Relaxed point defects in Ca11Al14O32 (C2)

Each is one defect in a periodic cell, named by the atoms that it adds and removes. Nearby atoms may have rearranged, and its site needn't be the most stable one. Unless it was free, the lattice is the bulk crystal's, which may come from another functional.

Au in place of one Al atom (Al13AuCa11O32, charge +3, atomic moments summing to 0.9 μB), loosely relaxed in r2SCAN:
57
Lattice="0.0774 -5.9932 8.4852 0.0774 5.9932 8.4852 -8.4858 -5.9932 -0.0007" pbc="T T T"
Ca -2.813 -1.738 1.573
O -7.074 -5.803 1.933
O -3.169 -3.964 2.46
O -6.216 -3.435 2.962
O -4.637 -1.209 3
Al -7.481 -4.611 3.117
O -2.717 0.549 3.809
Al -4.212 -0.154 4.309
Ca -4.306 -3.372 4.393
O -7.458 -5.203 4.738
Ca -7.833 -7.555 5.028
Ca -1.212 1.337 5.347
O -2.25 -3.476 5.586
O -3.978 -1.296 5.621
Al -6.759 -4.823 6.307
O -1.163 -0.811 6.306
Al -2.489 -1.886 6.358
O -5.266 -3.969 6.469
O -3.527 -6.954 6.59
O -6.879 -6.518 6.816
O -8.156 -4.216 7.186
Ca -5.405 -1.744 7.403
Ca -3.238 -4.639 7.579
O -6.239 0.581 7.578
Au -5.726 -7.541 7.951
O -3.056 -2.356 7.962
O -1.373 3.913 8.202
Ca -0.235 -0.266 8.301
Al -0.018 2.835 8.515
Ca 0.035 -5.886 8.63
O -7.217 -2.035 8.834
O -4.692 -8.613 9.196
O -2.182 -5.531 9.434
O -6.89 -7.145 9.565
Al -3.179 -1.767 9.61
Ca -4.939 1.145 9.569
O -4.8 -1.152 9.666
O -0.345 1.71 9.82
O -1.98 -0.493 9.923
Al -6.409 -1.464 10.312
Al -5.714 -8.033 10.559
O -2.874 -2.978 10.766
Al -1.69 1.049 10.763
Al -2.145 -4.54 10.872
O -0.502 -4.015 11.298
Ca -7.113 -4.517 11.504
O -6.822 -2.397 11.671
Ca -1.072 -1.827 11.747
O -0.807 0.579 12.243
O -5.537 -5.158 13.13
O -1.33 -2.459 13.776
Al -0.888 1.356 13.823
O -7.793 -3.875 14.056
Al -6.386 -4.738 14.537
O -4.313 -1.99 15.038
Al -1.631 -1.472 15.088
O -1.12 0.201 15.117

Cu in place of one Al atom (Al13Ca11CuO32, charge -2), loosely relaxed in r2SCAN:
57
Lattice="0.0774 -5.9932 8.4852 0.0774 5.9932 8.4852 -8.4858 -5.9932 -0.0007" pbc="T T T"
Ca -3.092 -1.634 1.234
O -7.118 -5.814 1.851
O -6.179 -3.472 2.899
O -4.628 -1.268 2.955
Al -7.371 -4.721 3.166
O -2.793 0.709 3.893
Ca -4.205 -3.313 4.238
Al -4.232 -0.162 4.264
O -7.038 -5.496 4.675
Ca -7.426 -7.745 5.215
Ca -1.142 1.398 5.458
O -2.245 -3.436 5.567
O -3.84 -1.257 5.581
Al -6.495 -4.986 6.28
O -5.1 -3.958 6.311
Al -2.386 -1.868 6.378
O -0.959 -0.909 6.379
O -7.963 -4.425 6.934
O -3.663 -6.975 7.219
O -6.413 -6.503 7.18
Ca -5.405 -1.733 7.324
Al -5.21 -7.728 7.403
O -6.252 0.505 7.465
Ca -3.193 -4.686 7.565
O -3.074 -2.344 7.947
Cu -0.206 2.788 8.112
O -1.424 4.17 8.297
Ca -8.385 -0.156 8.473
Ca 0.075 -0.119 8.47
O -7.025 -2.036 8.761
O -5.256 -8.342 9.049
Ca -5.113 1.28 9.421
O -2.143 -5.408 9.532
Al -3.117 -1.691 9.581
O -4.715 -1.024 9.735
O -1.933 -0.433 9.767
O -0.268 1.672 9.906
Al -6.365 -1.49 10.267
Al -5.98 -7.883 10.605
O -7.403 -6.92 10.575
Al -1.737 1.113 10.61
O -2.658 -2.86 10.746
O -3.175 2.097 10.652
Al -2.052 -4.466 10.984
Ca -7.248 -4.602 11.535
O -0.421 -4.081 11.631
O -6.698 -2.415 11.664
Ca -0.901 -1.709 11.775
O -1.172 0.597 12.229
O -5.614 -5.319 13.096
O -1.58 -2.372 13.813
Al -0.966 1.321 13.791
O -7.842 -4.053 13.89
Al -6.233 -4.515 14.511
O -5.557 -2.943 14.758
O -1.237 0.219 15.093
Al -1.941 -1.425 15.189

Cu in place of one Al atom (Al13Ca11CuO32, atomic moments summing to 1.9 μB), loosely relaxed in r2SCAN:
57
Lattice="0.0774 -5.9932 8.4852 0.0774 5.9932 8.4852 -8.4858 -5.9932 -0.0007" pbc="T T T"
Ca -3.118 -1.666 1.163
O -7.151 -5.815 1.895
O -6.125 -3.487 2.904
Al -7.353 -4.688 3.218
O -2.66 0.557 3.899
Ca -4.205 -3.277 4.23
Al -4.214 -0.159 4.233
O -7.17 -5.412 4.794
Ca -7.448 -7.736 5.181
Ca -1.104 1.367 5.381
O -2.259 -3.462 5.56
O -3.823 -1.251 5.556
O -5.209 -3.848 6.337
Al -6.595 -4.885 6.376
Al -2.368 -1.875 6.352
O -0.927 -0.928 6.41
O -8.046 -4.244 7.16
O -3.627 -7.045 7.306
O -6.413 -6.399 7.254
Ca -5.353 -1.647 7.295
Al -5.244 -7.686 7.418
Ca -3.28 -4.675 7.473
O -6.279 0.538 7.483
O -3.084 -2.335 7.91
O -1.265 3.928 8.197
Ca 0.06 -0.324 8.49
Al 0.059 2.827 8.479
O -7.113 -2.059 8.768
O -5.302 -8.351 9.042
O -2.153 -5.471 9.335
Ca -5.119 1.305 9.44
Al -3.142 -1.701 9.541
O -4.767 -1.063 9.675
O -1.967 -0.422 9.755
O -0.302 1.724 9.782
Al -6.387 -1.47 10.286
Al -5.996 -7.887 10.606
O -7.428 -6.922 10.575
Al -1.752 1.112 10.593
O -3.147 2.138 10.606
O -2.676 -2.868 10.715
Cu -1.982 -4.561 10.887
O -4.551 -7.225 11.391
Ca -7.232 -4.677 11.591
O -6.785 -2.461 11.609
O -0.341 -3.947 11.739
Ca -0.955 -1.747 11.811
O -1.109 0.643 12.173
O -5.555 -5.265 13.112
Al -0.965 1.307 13.778
O -7.843 -4.071 13.897
O -1.594 -2.453 13.85
Al -6.221 -4.472 14.522
O -5.612 -2.869 14.75
O -1.253 0.168 15.06
Al -1.943 -1.467 15.18
Ca -8.326 -5.991 16.925

Cu in place of one Al atom (Al13Ca11CuO32, charge +2), loosely relaxed in r2SCAN:
57
Lattice="0.0774 -5.9932 8.4852 0.0774 5.9932 8.4852 -8.4858 -5.9932 -0.0007" pbc="T T T"
Ca -3.103 -1.966 1.172
O -7.172 -5.811 1.86
O -4.536 -1.275 2.808
O -6.212 -3.455 2.927
Al -7.42 -4.696 3.189
O -2.5 0.386 3.942
Al -4.168 -0.199 4.139
Ca -4.191 -3.348 4.211
O -7.292 -5.36 4.794
Ca -7.435 -7.732 5.238
O -3.835 -1.315 5.426
Ca -1.071 1.381 5.495
O -2.219 -3.43 5.614
O -5.189 -3.892 6.271
Al -2.366 -1.793 6.279
Al -6.601 -4.894 6.357
O -0.929 -0.858 6.451
O -1.322 -5.718 6.736
Ca -5.379 -1.686 7.132
O -6.377 -6.418 7.213
O -7.999 -4.224 7.208
Al -5.179 -7.681 7.419
Ca -3.355 -4.591 7.438
O -6.082 0.513 7.419
O -3.555 -7 7.455
O -3.217 -2.059 7.805
Ca -8.111 -0.016 8.28
O -1.163 4.028 8.287
Ca -8.351 -6.33 8.509
Al -8.38 -3.163 8.543
O -7.01 -2.087 8.786
O -5.291 -8.43 9.016
Al -3.153 -1.661 9.474
Ca -5.12 1.245 9.469
O -2.545 -3.491 9.645
O -0.365 1.665 9.773
O -4.701 -1.111 9.949
O -3.541 -4.5 10.004
O -1.829 -0.718 10.058
Al -6.385 -1.483 10.349
Al -5.953 -7.89 10.573
O -7.336 -6.864 10.596
O -3.16 1.928 10.601
Al -1.712 0.973 10.688
Cu -2.084 -4.486 11.118
Ca -7.184 -4.63 11.6
O -0.459 -3.937 11.648
O -6.892 -2.43 11.656
Ca -0.62 -1.631 11.971
O -1.015 0.663 12.28
O -5.442 -5.212 13.024
O -1.483 -2.366 13.919
Al -0.894 1.362 13.882
O -7.743 -4.095 14.007
Al -6.055 -4.44 14.478
O -5.458 -2.835 14.692
Al -1.88 -1.395 15.265

Cu in place of one Al atom (Al13Ca11CuO32, charge -1, atomic moments summing to 1 μB), relaxed in r2SCAN:
57
Lattice="0.0774 -5.9932 8.4852 0.0774 5.9932 8.4852 -8.4858 -5.9932 -0.0007" pbc="T T T"
Ca -3.081 -1.502 1.277
O -7.147 -5.827 1.91
O -3.172 -3.719 2.202
O -6.089 -3.534 2.908
Al -7.329 -4.718 3.257
O -0.352 2.057 3.391
O -2.532 0.291 3.774
Al -4.135 -0.171 4.218
Ca -4.207 -3.261 4.253
O -7.077 -5.489 4.81
Ca -7.473 -7.766 5.149
Ca -1.165 1.272 5.352
O -2.228 -3.491 5.563
O -3.826 -1.27 5.567
Al -2.361 -1.896 6.339
Al -6.595 -4.891 6.399
O -5.226 -3.832 6.359
O -0.896 -0.983 6.407
O -8.075 -4.244 7.137
O -3.648 -7.03 7.334
Ca -5.334 -1.64 7.309
O -6.41 -6.355 7.357
Al -5.263 -7.666 7.462
Ca -3.246 -4.672 7.506
O -6.231 0.558 7.485
O -3.094 -2.318 7.888
O -1.281 3.92 8.235
Ca 0.028 -5.964 8.477
Ca 0.025 -0.318 8.497
Al 0.062 2.832 8.467
O -7.112 -2.049 8.749
O -5.314 -8.375 9.06
O -2.104 -5.439 9.277
Al -3.087 -1.578 9.481
O -2.128 -0.113 9.466
Ca -5.042 1.297 9.458
O -4.763 -1.083 9.692
O -0.226 1.75 9.807
Al -6.388 -1.477 10.275
Al -6.024 -7.928 10.615
O -7.46 -6.963 10.59
O -2.357 -2.634 10.582
Al -1.743 1.207 10.555
Cu -1.98 -4.455 10.895
O -4.64 -7.22 11.428
Ca -7.169 -4.713 11.578
O -6.768 -2.488 11.591
Ca -0.875 -1.784 11.961
O -1.134 0.616 12.12
O -5.419 -5.177 13.118
Al -0.96 1.26 13.739
O -7.815 -4.152 13.844
O -1.727 -2.563 13.917
Al -6.181 -4.461 14.521
O -5.678 -2.819 14.773
O -1.234 0.089 14.995
Al -1.983 -1.514 15.219

Cu in place of one Al atom (Al13Ca11CuO32, charge +1, atomic moments summing to 0.9 μB), relaxed in r2SCAN:
57
Lattice="0.0774 -5.9932 8.4852 0.0774 5.9932 8.4852 -8.4858 -5.9932 -0.0007" pbc="T T T"
Ca -3.144 -1.672 1.213
O -7.173 -5.834 1.852
O -6.191 -3.52 2.898
O -4.661 -1.313 2.945
Al -7.398 -4.739 3.2
O -2.517 0.345 3.77
Ca -4.211 -3.303 4.219
Al -4.171 -0.186 4.175
O -7.228 -5.414 4.798
Ca -7.445 -7.745 5.19
Ca -1.109 1.329 5.442
O -2.232 -3.45 5.537
O -3.759 -1.205 5.537
O -5.234 -3.825 6.289
Al -2.331 -1.876 6.336
Al -6.618 -4.866 6.367
O -0.897 -0.923 6.429
O -8.063 -4.226 7.175
O -6.379 -6.357 7.267
Ca -5.298 -1.66 7.258
Al -5.232 -7.664 7.438
O -3.598 -7.046 7.362
Ca -3.378 -4.664 7.436
O -6.147 0.529 7.42
O -3.092 -2.327 7.877
Ca -8.189 -0.017 8.289
O -1.209 4.026 8.272
Ca -8.393 -6.3 8.507
Al 0.076 2.853 8.504
O -7.047 -2.067 8.737
O -5.318 -8.364 9.048
Al -3.106 -1.665 9.487
Ca -5.071 1.299 9.451
O -2.911 -5.28 9.613
O -4.728 -1.088 9.733
O -1.952 -0.386 9.737
O -0.282 1.75 9.808
Al -6.368 -1.485 10.283
O -2.344 -2.821 10.546
Al -6.021 -7.918 10.611
O -7.43 -6.925 10.607
Al -1.728 1.128 10.618
O -3.142 2.131 10.613
Cu -2.008 -4.53 10.913
Ca -7.19 -4.669 11.581
O -6.786 -2.453 11.613
O -0.427 -4.02 11.757
Ca -0.832 -1.716 11.887
O -1.097 0.631 12.196
O -5.409 -5.151 13.04
Al -0.939 1.312 13.799
O -7.783 -4.133 13.906
O -1.549 -2.445 13.908
Al -6.116 -4.443 14.477
O -5.588 -2.821 14.741
O -1.256 0.217 15.131
Al -1.913 -1.442 15.235

Fe in place of one Al atom (Al13Ca11FeO32, charge -1, atomic moments summing to 4 μB), loosely relaxed in r2SCAN:
57
Lattice="0.0774 -5.9932 8.4852 0.0774 5.9932 8.4852 -8.4858 -5.9932 -0.0007" pbc="T T T"
Ca -3.104 -1.564 1.226
O -7.131 -5.821 1.91
O -3.175 -3.741 2.183
O -6.084 -3.523 2.91
O -4.677 -1.238 2.951
Al -7.33 -4.706 3.248
O -0.363 2.05 3.353
O -2.599 0.436 3.851
Al -4.156 -0.164 4.246
Ca -4.196 -3.264 4.251
O -7.089 -5.474 4.804
Ca -7.469 -7.759 5.151
Ca -1.148 1.296 5.358
O -2.235 -3.49 5.567
O -3.819 -1.278 5.581
Al -6.588 -4.889 6.391
O -5.216 -3.833 6.353
Al -2.354 -1.9 6.357
O -0.892 -0.983 6.41
O -8.059 -4.244 7.141
O -3.639 -7.052 7.315
O -6.398 -6.36 7.335
Ca -5.335 -1.639 7.313
Al -5.259 -7.675 7.451
Ca -3.261 -4.689 7.476
O -6.252 0.558 7.496
O -3.075 -2.339 7.914
O -1.277 3.906 8.226
Ca 0.045 -5.974 8.472
Ca 0.046 -0.319 8.495
Al 0.07 2.829 8.469
O -7.108 -2.051 8.753
O -5.302 -8.366 9.06
O -2.104 -5.492 9.245
Al -3.096 -1.579 9.502
O -2.09 -0.149 9.486
Ca -5.059 1.297 9.454
O -4.766 -1.067 9.673
O -0.224 1.744 9.804
Al -6.382 -1.474 10.275
Al -6.003 -7.916 10.623
O -7.439 -6.952 10.594
Al -1.735 1.194 10.556
O -2.46 -2.614 10.682
Fe -2.021 -4.464 10.804
Ca -7.168 -4.702 11.579
O -6.765 -2.479 11.594
Ca -0.861 -1.771 11.951
O -1.126 0.623 12.124
O -5.481 -5.231 13.136
Al -0.962 1.269 13.741
O -7.827 -4.128 13.853
O -1.673 -2.54 13.905
Al -6.205 -4.468 14.529
O -5.675 -2.833 14.772
O -1.231 0.099 14.998
Al -1.961 -1.509 15.21

Fe in place of one Al atom (Al13Ca11FeO32, charge +1, atomic moments summing to 3.8 μB), loosely relaxed in r2SCAN:
57
Lattice="0.0774 -5.9932 8.4852 0.0774 5.9932 8.4852 -8.4858 -5.9932 -0.0007" pbc="T T T"
Ca -3.115 -1.711 1.176
O -7.162 -5.813 1.876
O -6.157 -3.488 2.911
O -4.619 -1.272 2.918
Al -7.368 -4.698 3.198
O -2.599 0.453 3.806
Ca -4.192 -3.297 4.224
Al -4.194 -0.195 4.223
O -7.263 -5.372 4.796
Ca -7.432 -7.736 5.201
Ca -1.087 1.33 5.435
O -2.24 -3.456 5.572
O -3.796 -1.239 5.567
O -5.202 -3.856 6.31
Al -6.603 -4.873 6.365
Al -2.347 -1.872 6.36
O -0.923 -0.9 6.433
O -6.394 -6.392 7.224
O -8.041 -4.236 7.176
O -3.598 -7.044 7.329
Ca -5.334 -1.661 7.282
Al -5.224 -7.677 7.421
Ca -3.306 -4.672 7.445
O -6.231 0.521 7.453
O -3.074 -2.334 7.917
O -1.23 3.962 8.21
Ca -8.304 -0.015 8.372
Ca -8.385 -6.306 8.505
Al -8.407 -3.154 8.496
O -7.076 -2.059 8.769
O -5.305 -8.339 9.047
Ca -5.113 1.319 9.427
O -2.282 -5.413 9.486
Al -3.126 -1.646 9.517
O -4.744 -1.041 9.702
O -1.915 -0.431 9.791
O -0.287 1.741 9.799
Al -6.369 -1.464 10.294
Al -5.997 -7.889 10.615
O -7.422 -6.917 10.606
Al -1.732 1.124 10.609
O -3.149 2.118 10.597
O -2.64 -2.874 10.657
Fe -2.025 -4.495 10.934
Ca -7.202 -4.648 11.596
O -0.405 -3.974 11.636
O -6.763 -2.436 11.628
Ca -0.894 -1.674 11.823
O -1.099 0.655 12.193
O -5.476 -5.216 13.08
O -1.551 -2.46 13.845
Al -0.94 1.32 13.798
O -7.805 -4.086 13.905
Al -6.165 -4.464 14.504
O -5.575 -2.86 14.749
O -1.248 0.184 15.089
Al -1.918 -1.469 15.181

Fe in place of one Al atom (Al13Ca11FeO32, charge -3, atomic moments summing to 3.7 μB), loosely relaxed in r2SCAN:
57
Lattice="0.0774 -5.9932 8.4852 0.0774 5.9932 8.4852 -8.4858 -5.9932 -0.0007" pbc="T T T"
Ca -3.084 -1.581 1.22
O -7.127 -5.809 1.894
O -6.094 -3.507 2.887
O -4.625 -1.306 2.981
Al -7.373 -4.664 3.191
O -2.648 0.496 3.921
Ca -4.187 -3.296 4.249
Al -4.164 -0.19 4.266
O -7.161 -5.411 4.767
Ca -7.45 -7.737 5.215
Ca -1.134 1.345 5.286
O -2.23 -3.478 5.593
O -3.835 -1.311 5.607
O -5.189 -3.88 6.31
Al -6.584 -4.899 6.359
Al -2.351 -1.89 6.391
O -0.912 -0.939 6.396
O -8.03 -4.257 7.147
O -6.434 -6.454 7.174
O -3.618 -7.038 7.278
Ca -5.337 -1.696 7.333
Al -5.226 -7.689 7.417
O -6.233 0.512 7.467
Ca -3.245 -4.686 7.601
O -3.057 -2.32 7.965
O -1.28 3.871 8.193
Ca -8.406 -11.897 8.465
Ca -8.396 -6.365 8.488
Al 0.077 2.818 8.463
O -7.134 -2.03 8.769
O -5.266 -8.322 9.048
O -1.995 -5.591 9.311
Ca -5.119 1.335 9.414
Al -3.145 -1.619 9.581
O -4.781 -0.994 9.643
O -1.96 -0.327 9.665
O -0.248 1.741 9.795
Al -6.377 -1.459 10.279
Al -5.978 -7.887 10.616
O -7.403 -6.915 10.609
Al -1.717 1.149 10.581
O -3.111 2.17 10.634
Fe -2.24 -4.398 10.731
O -2.782 -2.597 10.921
Ca -7.109 -4.664 11.526
O -6.778 -2.415 11.629
O -0.34 -3.928 11.708
Ca -0.915 -1.762 11.831
O -1.084 0.656 12.159
O -5.522 -5.292 13.127
Al -0.935 1.3 13.776
O -7.802 -4.09 13.854
O -1.58 -2.465 13.859
Al -6.193 -4.49 14.522
O -5.573 -2.887 14.747
O -1.215 0.133 15.029
Al -1.928 -1.486 15.189

Fe in place of one Al atom (Al13Ca11FeO32, charge -2, atomic moments summing to 3.5 μB), loosely relaxed in r2SCAN:
57
Lattice="0.0774 -5.9932 8.4852 0.0774 5.9932 8.4852 -8.4858 -5.9932 -0.0007" pbc="T T T"
Ca -3.087 -1.571 1.226
O -7.114 -5.816 1.891
O -6.095 -3.509 2.876
O -4.633 -1.301 2.983
Al -7.366 -4.673 3.189
O -2.687 0.547 3.903
Ca -4.194 -3.287 4.253
Al -4.179 -0.18 4.267
O -7.156 -5.408 4.768
Ca -7.425 -7.729 5.189
Ca -1.13 1.328 5.258
O -2.24 -3.488 5.593
O -3.821 -1.289 5.613
O -5.21 -3.856 6.319
Al -6.59 -4.896 6.362
Al -2.349 -1.898 6.384
O -0.89 -0.975 6.408
O -6.431 -6.454 7.175
O -8.043 -4.268 7.153
O -3.612 -7.044 7.275
Ca -5.33 -1.686 7.334
Al -5.22 -7.688 7.413
O -6.258 0.54 7.497
Ca -3.274 -4.696 7.601
O -3.025 -2.332 7.968
O -1.282 3.867 8.207
Ca -8.405 -11.981 8.479
Ca -8.396 -6.302 8.483
Al 0.077 2.814 8.468
O -7.122 -2.045 8.761
O -5.279 -8.334 9.041
O -1.98 -5.579 9.306
Ca -5.092 1.322 9.438
Al -3.135 -1.605 9.575
O -4.779 -1.003 9.627
O -1.979 -0.283 9.611
O -0.245 1.75 9.809
Al -6.368 -1.47 10.273
Al -5.975 -7.889 10.612
O -7.42 -6.943 10.572
Al -1.718 1.154 10.584
O -3.109 2.182 10.645
Fe -2.263 -4.367 10.699
O -2.749 -2.555 10.928
Ca -7.113 -4.671 11.525
O -6.766 -2.431 11.62
O -0.332 -3.933 11.679
Ca -0.896 -1.767 11.867
O -1.087 0.642 12.158
O -5.562 -5.328 13.145
Al -0.945 1.291 13.773
O -7.822 -4.072 13.881
O -1.549 -2.481 13.884
Al -6.21 -4.494 14.529
O -5.579 -2.897 14.758
O -1.201 0.132 15.041
Al -1.918 -1.488 15.197

Fe in place of one Al atom (Al13Ca11FeO32, atomic moments summing to 4.7 μB), loosely relaxed in r2SCAN:
57
Lattice="0.0774 -5.9932 8.4852 0.0774 5.9932 8.4852 -8.4858 -5.9932 -0.0007" pbc="T T T"
Ca -3.084 -1.662 1.165
O -7.12 -5.82 1.898
O -6.118 -3.477 2.902
O -4.601 -1.235 2.922
Al -7.346 -4.679 3.192
O -2.754 0.655 3.955
Ca -4.189 -3.283 4.238
Al -4.228 -0.175 4.278
O -7.21 -5.371 4.786
Ca -7.415 -7.728 5.182
Ca -1.092 1.339 5.372
O -2.253 -3.477 5.577
O -3.818 -1.281 5.581
O -5.189 -3.862 6.344
Al -6.584 -4.884 6.368
Al -2.353 -1.889 6.368
O -0.914 -0.934 6.401
O -6.394 -6.418 7.209
O -8.032 -4.262 7.173
O -3.593 -7.055 7.287
Ca -5.343 -1.647 7.299
Al -5.213 -7.693 7.404
Ca -3.237 -4.691 7.49
O -6.295 0.542 7.504
O -3.047 -2.35 7.938
O -1.244 3.91 8.187
Ca -8.4 -6.312 8.482
Al -8.403 -3.171 8.481
O -7.089 -2.067 8.773
O -5.277 -8.326 9.041
O -2.079 -5.492 9.377
Ca -5.112 1.324 9.422
Al -3.13 -1.642 9.541
O -4.757 -1.02 9.639
O -1.933 -0.384 9.719
O -0.267 1.742 9.801
Al -6.354 -1.468 10.282
Al -5.968 -7.873 10.611
O -7.404 -6.914 10.572
Al -1.728 1.132 10.589
O -3.129 2.147 10.61
O -2.736 -2.767 10.77
Fe -2.065 -4.474 10.912
Ca -7.21 -4.667 11.596
O -0.356 -3.976 11.605
O -6.726 -2.455 11.616
Ca -0.919 -1.716 11.798
O -1.097 0.646 12.173
O -5.606 -5.336 13.148
O -1.504 -2.457 13.836
Al -0.951 1.307 13.781
O -7.84 -4.043 13.898
Al -6.232 -4.483 14.537
O -5.583 -2.892 14.751
O -1.221 0.159 15.058
Al -1.902 -1.481 15.165
Ca -8.326 -5.999 16.952

Fe in place of one Al atom (Al13Ca11FeO32, charge +2, atomic moments summing to 2.8 μB), loosely relaxed in r2SCAN:
57
Lattice="0.0774 -5.9932 8.4852 0.0774 5.9932 8.4852 -8.4858 -5.9932 -0.0007" pbc="T T T"
Ca -3.11 -1.815 1.137
O -7.154 -5.808 1.859
O -6.197 -3.457 2.922
O -4.561 -1.263 2.895
Al -7.358 -4.716 3.19
O -2.664 0.634 3.846
Ca -4.185 -3.311 4.207
Al -4.243 -0.181 4.223
O -7.305 -5.349 4.799
Ca -7.418 -7.729 5.21
O -3.752 -1.194 5.547
Ca -1.078 1.336 5.514
O -2.251 -3.446 5.565
O -5.203 -3.84 6.273
Al -6.598 -4.864 6.357
Al -2.334 -1.87 6.369
O -0.916 -0.893 6.446
O -6.371 -6.386 7.206
O -8.025 -4.239 7.192
Ca -5.332 -1.659 7.267
Al -5.21 -7.677 7.415
O -3.576 -7.051 7.351
Ca -3.333 -4.675 7.384
O -6.218 0.513 7.436
O -3.067 -2.355 7.922
O -1.213 3.97 8.21
Ca -8.266 -0.021 8.335
Ca -8.359 -6.316 8.513
Al -8.402 -3.16 8.509
O -7.062 -2.071 8.77
O -5.3 -8.34 9.046
Ca -5.129 1.31 9.398
O -2.192 -5.285 9.485
Al -3.147 -1.679 9.521
O -4.742 -1.043 9.702
O -0.326 1.715 9.785
O -1.882 -0.551 9.887
Al -6.368 -1.465 10.292
Al -5.977 -7.868 10.613
O -7.398 -6.893 10.619
Al -1.743 1.069 10.617
O -3.169 2.055 10.571
O -2.803 -2.98 10.701
Fe -2.054 -4.487 10.954
Ca -7.229 -4.62 11.592
O -0.456 -4.046 11.583
O -6.778 -2.418 11.632
Ca -0.839 -1.648 11.848
O -1.092 0.655 12.207
O -5.528 -5.226 13.064
O -1.509 -2.454 13.842
Al -0.939 1.335 13.806
O -7.813 -4.057 13.927
Al -6.172 -4.455 14.5
O -5.551 -2.864 14.745
O -1.252 0.196 15.093
Al -1.899 -1.463 15.178

Cr in place of one Al atom (Al13Ca11CrO32, charge +3), loosely relaxed in r2SCAN:
57
Lattice="0.0774 -5.9932 8.4852 0.0774 5.9932 8.4852 -8.4858 -5.9932 -0.0007" pbc="T T T"
Ca -3.105 -1.883 1.113
O -7.165 -5.8 1.845
O -6.203 -3.446 2.926
O -4.53 -1.271 2.887
Al -7.332 -4.719 3.177
Ca -4.165 -3.324 4.184
Al -4.296 -0.215 4.245
O -7.4 -5.312 4.79
Ca -7.416 -7.729 5.22
O -2.269 -3.457 5.581
O -3.736 -1.182 5.563
Ca -1.125 1.308 5.613
O -5.216 -3.85 6.231
Al -6.62 -4.859 6.337
Al -2.337 -1.887 6.392
O -0.932 -0.893 6.477
O -6.361 -6.387 7.164
O -8.03 -4.248 7.201
Ca -3.371 -4.7 7.326
Ca -5.341 -1.68 7.256
Al -5.205 -7.681 7.399
O -3.568 -7.055 7.352
O -6.204 0.495 7.426
O -3.058 -2.394 7.957
O -1.209 3.954 8.186
Ca -8.244 -0.041 8.295
Ca -8.321 -6.322 8.526
Al -8.396 -3.162 8.514
O -7.056 -2.075 8.771
O -5.302 -8.335 9.036
Ca -5.144 1.316 9.367
Al -3.14 -1.638 9.518
O -2.061 -5.333 9.656
O -4.735 -1.036 9.704
O -0.325 1.718 9.79
O -1.844 -0.574 9.916
Al -6.366 -1.457 10.29
Al -5.958 -7.862 10.607
O -7.371 -6.877 10.632
Al -1.735 1.067 10.617
O -3.179 2.019 10.551
O -2.784 -2.984 10.727
Cr -2.046 -4.42 10.987
O -0.487 -4.054 11.466
Ca -7.233 -4.581 11.595
O -6.764 -2.393 11.643
Ca -0.747 -1.56 11.899
O -1.086 0.682 12.214
O -2.739 -5.212 12.26
O -5.571 -5.257 13.067
O -1.519 -2.482 13.811
Al -0.937 1.347 13.82
O -7.819 -4.037 13.953
Al -6.179 -4.456 14.505
O -5.531 -2.877 14.735
O -1.258 0.183 15.084
Al -1.9 -1.479 15.158

Cr in place of one Al atom (Al13Ca11CrO32, charge +1, atomic moments summing to 1.8 μB), loosely relaxed in r2SCAN:
57
Lattice="0.0774 -5.9932 8.4852 0.0774 5.9932 8.4852 -8.4858 -5.9932 -0.0007" pbc="T T T"
Ca -3.092 -1.727 1.163
O -7.129 -5.807 1.892
O -6.168 -3.45 2.927
O -4.581 -1.24 2.921
Al -7.373 -4.678 3.188
O -2.724 0.662 3.885
Ca -4.192 -3.285 4.235
Al -4.231 -0.169 4.265
O -7.288 -5.329 4.798
Ca -7.416 -7.72 5.211
Ca -1.092 1.342 5.452
O -2.257 -3.456 5.591
O -3.792 -1.232 5.583
O -5.188 -3.857 6.325
Al -6.596 -4.864 6.368
Al -2.349 -1.872 6.385
O -0.926 -0.897 6.437
O -6.387 -6.401 7.198
O -8.03 -4.245 7.195
O -3.583 -7.043 7.328
Ca -5.341 -1.646 7.302
Al -5.211 -7.679 7.418
Ca -3.277 -4.679 7.458
O -6.262 0.532 7.486
O -3.053 -2.35 7.951
O -1.231 3.941 8.202
Ca -8.341 -0.012 8.424
Ca -8.378 -6.305 8.509
Al -8.402 -3.157 8.505
O -7.077 -2.063 8.79
O -5.285 -8.319 9.055
Ca -5.125 1.326 9.43
O -2.064 -5.432 9.497
Al -3.132 -1.662 9.557
O -4.743 -1.028 9.686
O -1.899 -0.463 9.826
O -0.3 1.738 9.804
Al -6.357 -1.459 10.304
Al -5.973 -7.858 10.622
O -7.4 -6.888 10.606
Al -1.736 1.111 10.618
O -3.151 2.111 10.599
O -2.748 -2.877 10.751
Cr -2.065 -4.475 10.935
O -0.424 -3.998 11.545
Ca -7.221 -4.631 11.609
O -6.746 -2.427 11.643
Ca -0.882 -1.667 11.819
O -1.094 0.663 12.205
O -5.569 -5.278 13.12
O -1.504 -2.447 13.838
Al -0.946 1.33 13.81
O -7.828 -4.04 13.929
Al -6.204 -4.465 14.533
O -5.561 -2.878 14.762
O -1.24 0.186 15.091
Al -1.899 -1.467 15.175
